Relaxed structures: F-43m ZnS(110) on P21/c NdSe2(100)

5 cells of ZnS(110) on 3 of NdSe2(100), with [1-11] along [011]; the film is strained by +4.9% and −1.4% in the plane and −1.8% along its normal. The learned potential PET-MAD placed the film on the substrate, for up to three pairs of terminations. DFT then relaxed up to 6 Å on each side of the interface, with the rest of the substrate held and the rest of the film rigid, and the same atoms of each slab alone.

The interface (36 Nd, 50 S, 72 Se and 50 Zn atoms), relaxed in r2SCAN+rVV10:
208
Lattice="4.1841 8.4023 0 -8.3683 8.4023 0 0 0 56" pbc="T T F"
Se 1.005 3.106 6.608
Se -3.096 7.308 6.611
Se 1.088 7.308 6.611
Se -3.179 11.508 6.608
Se 1.005 11.508 6.608
Se -3.096 15.71 6.611
Nd -5.103 5.233 7.486
Nd -0.919 5.233 7.486
Nd -5.356 9.436 7.483
Nd -1.172 9.436 7.483
Nd 3.012 9.436 7.483
Nd -5.103 13.635 7.486
Se -2.854 5.15 9.822
Se 1.33 5.15 9.822
Se -7.606 9.35 9.822
Se -3.422 9.35 9.822
Se 0.762 9.35 9.822
Se -2.854 13.553 9.822
Se -1.328 3.174 9.854
Se -4.947 7.375 9.852
Se -0.763 7.375 9.852
Se 3.421 7.375 9.852
Se -5.512 11.577 9.854
Se -1.328 11.577 9.854
Nd 0.924 3.096 12.22
Nd -7.2 7.298 12.22
Nd -3.016 7.298 12.22
Nd 1.168 7.298 12.22
Nd -3.261 11.499 12.22
Nd 0.924 11.499 12.22
Se -1.018 5.215 13.013
Se -5.259 9.417 13.013
Se -1.074 9.417 13.013
Se 3.11 9.417 13.013
Se -5.202 13.618 13.013
Se -1.018 13.618 13.013
Se 1.018 3.115 15.251
Se -3.11 7.316 15.251
Se 1.075 7.316 15.251
Se -3.167 11.518 15.251
Se 1.018 11.518 15.251
Se -3.11 15.719 15.251
Nd -5.108 5.234 16.044
Nd -0.924 5.234 16.044
Nd -5.353 9.436 16.044
Nd -1.168 9.436 16.044
Nd 3.016 9.436 16.044
Nd -5.108 13.637 16.044
Se -1.335 3.186 18.394
Se -2.849 5.163 18.357
Se 1.335 5.163 18.357
Se -4.941 7.387 18.394
Se -0.757 7.387 18.394
Se 3.427 7.387 18.394
Se -7.611 9.364 18.357
Se -3.427 9.364 18.357
Se 0.757 9.364 18.357
Se -5.519 11.588 18.394
Se -1.335 11.588 18.394
Se -2.849 13.565 18.357
Nd 0.924 3.114 20.706
Nd -7.2 7.315 20.706
Nd -3.016 7.315 20.706
Nd 1.168 7.315 20.706
Nd -3.26 11.517 20.706
Nd 0.924 11.517 20.706
Se -5.202 5.233 21.499
Se -1.018 5.233 21.499
Se -5.259 9.434 21.499
Se -1.075 9.434 21.499
Se 3.11 9.434 21.499
Se -5.202 13.636 21.499
Se 1.018 3.133 23.738
Se -7.294 7.334 23.738
Se -3.11 7.334 23.738
Se 1.075 7.334 23.738
Se -3.167 11.535 23.738
Se 1.018 11.536 23.738
Nd -5.108 5.252 24.531
Nd -0.924 5.252 24.531
Nd -5.353 9.454 24.531
Nd -1.168 9.454 24.531
Nd 3.016 9.454 24.531
Nd -5.108 13.655 24.531
Se -2.92 5.165 26.812
Se 1.32 5.205 26.819
Se -0.688 7.388 26.821
Se -3.395 9.34 26.803
Se -5.496 11.61 26.817
Se -1.443 3.185 26.91
Se -5.022 7.371 26.854
Se -7.666 9.36 26.858
Se 0.799 9.399 26.863
Se -2.769 13.562 26.935
Se 3.407 7.38 26.955
Se -1.255 11.578 26.979
Nd 0.828 3.126 29.008
Nd -2.956 7.256 28.997
Nd -3.352 11.331 29.09
Nd 1.177 7.265 29.25
Nd -7.168 7.36 29.325
Nd 0.872 11.584 29.502
Se -0.953 5.339 29.782
Se -1.062 9.202 29.931
Se -5.514 9.637 29.864
Se -4.972 13.512 29.961
Se -4.986 5.547 30.312
Se 2.916 9.558 30.296
S -7.234 7.485 32.32
S -0.287 10.986 32.449
S 1.759 6.084 32.495
Zn -4.95 7.08 32.519
S -3.734 9.065 32.468
Zn -4.359 13.986 32.517
S -1.394 4.071 32.625
Zn -1.472 9.022 32.58
Zn 1.935 10.385 32.69
Zn 0.79 4.126 33.028
Zn -7.778 8.732 34.234
Zn -4.401 10.389 34.23
S -3.446 12.545 34.156
S -0.945 7.542 34.326
S -6.719 10.839 34.289
Zn -1.089 12.168 34.269
Zn -2.006 5.439 34.354
S -4.284 5.848 34.356
Zn 1.315 7.12 34.477
S 2.493 9.11 34.459
Zn -4.016 13.764 36.124
Zn 0.973 3.688 36.202
S -1.321 4.157 36.217
S 2.035 5.773 36.225
Zn -4.898 7.117 36.212
S -7.195 7.495 36.156
Zn -1.568 8.783 36.2
S -3.859 9.209 36.195
Zn 1.791 10.49 36.22
S -0.518 10.883 36.168
Zn -1.96 5.407 38.053
S -4.264 5.821 38.053
Zn 1.387 7.087 38.053
S -0.917 7.501 38.053
Zn -7.818 8.768 38.053
S 2.431 9.182 38.053
Zn -4.471 10.448 38.053
S -6.774 10.862 38.053
Zn -1.124 12.129 38.053
S -3.427 12.543 38.053
Zn 0.968 3.726 39.918
S -1.335 4.14 39.918
S 2.012 5.821 39.918
Zn -4.889 7.087 39.918
S -7.193 7.501 39.918
Zn -1.542 8.768 39.918
S -3.845 9.182 39.918
Zn 1.805 10.448 39.918
S -0.498 10.862 39.918
Zn -4.053 13.809 39.918
Zn -1.96 5.407 41.783
S -4.264 5.821 41.783
Zn 1.387 7.087 41.783
S -0.917 7.501 41.783
Zn -7.818 8.768 41.783
S 2.431 9.182 41.783
Zn -4.471 10.448 41.783
S -6.774 10.862 41.783
Zn -1.124 12.129 41.783
S -3.427 12.543 41.783
Zn 0.968 3.726 43.648
S -1.335 4.14 43.648
S 2.012 5.821 43.648
Zn -4.889 7.087 43.648
S -7.193 7.501 43.648
Zn -1.542 8.768 43.648
S -3.845 9.182 43.648
Zn 1.805 10.448 43.648
S -0.498 10.862 43.648
Zn -4.053 13.809 43.648
Zn -1.966 5.412 45.485
S -4.272 5.834 45.527
Zn 1.382 7.092 45.485
S -0.925 7.514 45.527
Zn -7.823 8.773 45.485
S 2.422 9.195 45.527
Zn -4.476 10.453 45.485
S -6.783 10.875 45.527
Zn -1.129 12.134 45.485
S -3.435 12.556 45.527
S -1.339 4.141 47.367
S 2.008 5.821 47.367
S -7.197 7.501 47.367
S -3.85 9.182 47.367
S -0.502 10.863 47.367
Zn 0.965 3.723 47.457
Zn -4.892 7.084 47.457
Zn -1.545 8.764 47.457
Zn 1.802 10.444 47.457
Zn -4.056 13.805 47.457
Zn -2.138 5.745 48.767
Zn 1.209 7.426 48.767
Zn -7.996 9.106 48.767
Zn -4.649 10.787 48.767
Zn -1.301 12.467 48.767
S -4.302 5.883 49.336
S -0.955 7.563 49.336
S 2.393 9.243 49.336
S -6.812 10.924 49.336
S -3.465 12.604 49.336

The strained slab of F-43m ZnS(110) alone (50 S and 50 Zn atoms), relaxed in r2SCAN+rVV10:
100
Lattice="4.1841 8.4023 0 -8.3683 8.4023 0 0 0 30.24" pbc="T T F"
S -1.378 4.186 6.635
S 1.969 5.868 6.635
S -7.236 7.549 6.634
S -3.889 9.228 6.635
S -0.541 10.908 6.634
Zn 0.785 4.053 7.204
Zn -5.074 7.413 7.205
Zn -1.725 9.093 7.204
Zn 1.622 10.773 7.204
Zn -4.236 14.135 7.204
Zn -1.969 5.388 8.514
Zn 1.379 7.068 8.515
Zn -7.826 8.75 8.514
Zn -4.479 10.431 8.514
Zn -1.132 12.11 8.514
S -4.273 5.805 8.607
S -0.925 7.486 8.608
S 2.423 9.167 8.607
S -6.783 10.848 8.607
S -3.436 12.528 8.607
S -1.349 4.141 10.445
S 1.998 5.822 10.445
S -7.207 7.502 10.444
S -3.86 9.182 10.445
S -0.512 10.863 10.445
Zn 0.957 3.72 10.485
Zn -4.901 7.08 10.485
Zn -1.554 8.761 10.485
Zn 1.794 10.441 10.485
Zn -4.064 13.802 10.485
Zn -1.964 5.39 12.322
S -4.267 5.804 12.322
Zn 1.384 7.071 12.322
S -0.92 7.485 12.322
Zn -7.821 8.751 12.322
S 2.427 9.165 12.322
Zn -4.474 10.432 12.322
S -6.778 10.846 12.322
Zn -1.127 12.112 12.322
S -3.43 12.526 12.322
Zn 0.965 3.71 14.188
S -1.338 4.124 14.188
S 2.009 5.804 14.188
Zn -4.893 7.071 14.188
S -7.196 7.485 14.188
Zn -1.545 8.751 14.188
S -3.849 9.165 14.188
Zn 1.802 10.432 14.188
S -0.501 10.846 14.188
Zn -4.056 13.793 14.188
Zn -1.964 5.39 16.053
S -4.267 5.804 16.053
Zn 1.384 7.071 16.053
S -0.92 7.485 16.053
Zn -7.821 8.751 16.053
S 2.427 9.165 16.053
Zn -4.474 10.432 16.053
S -6.778 10.846 16.053
Zn -1.127 12.112 16.053
S -3.43 12.526 16.053
Zn 0.965 3.71 17.918
S -1.338 4.124 17.918
S 2.009 5.804 17.918
Zn -4.893 7.071 17.918
S -7.196 7.485 17.918
Zn -1.545 8.751 17.918
S -3.849 9.165 17.918
Zn 1.802 10.432 17.918
S -0.501 10.846 17.918
Zn -4.056 13.793 17.918
Zn -1.969 5.395 19.754
S -4.275 5.817 19.797
Zn 1.379 7.076 19.754
S -0.928 7.498 19.797
Zn -7.827 8.756 19.754
S 2.419 9.178 19.797
Zn -4.479 10.437 19.754
S -6.786 10.859 19.797
Zn -1.132 12.117 19.754
S -3.439 12.539 19.797
S -1.343 4.124 21.636
S 2.005 5.805 21.636
S -7.2 7.485 21.636
S -3.853 9.165 21.636
S -0.506 10.846 21.636
Zn 0.962 3.706 21.726
Zn -4.896 7.067 21.726
Zn -1.548 8.748 21.726
Zn 1.799 10.428 21.726
Zn -4.059 13.789 21.726
Zn -2.142 5.729 23.036
Zn 1.206 7.409 23.036
Zn -7.999 9.09 23.036
Zn -4.652 10.77 23.036
Zn -1.305 12.451 23.036
S -4.305 5.866 23.606
S -0.958 7.546 23.606
S 2.389 9.227 23.606
S -6.816 10.907 23.606
S -3.468 12.588 23.606
